Relaxed crystal structures

Na2CeSe3 (Cmmm), relaxed in r2SCAN+rVV10:
{"group": "Cmmm", "cell": {"a": 5.797, "b": 13.616, "c": 4.285}, "sites": [["Na", "4i", 0, 0.1481, 0], ["Ce", "2c", 0.5, 0, 0.5], ["Se", "2d", 0, 0, 0.5], ["Se", "4i", 0, 0.3621, 0]]}

RbPd2Se3 (R-3m), relaxed in r2SCAN+rVV10:
{"group": "R-3m", "cell": {"a": 7.301, "c": 20.206}, "sites": [["Pd", "3a", 0, 0, 0], ["Pd", "9e", 0.5, 0, 0], ["Se", "18h", 0.1705, 0.8295, 0.0642], ["Rb", "6c", 0, 0, 0.2001]]}

RbNi2Se3 (R-3m), relaxed in r2SCAN+rVV10:
{"group": "R-3m", "cell": {"a": 6.951, "c": 20.156}, "sites": [["Ni", "3a", 0, 0, 0], ["Ni", "9e", 0.5, 0, 0], ["Se", "18h", 0.1714, 0.8286, 0.0594], ["Rb", "6c", 0, 0, 0.1991]]}
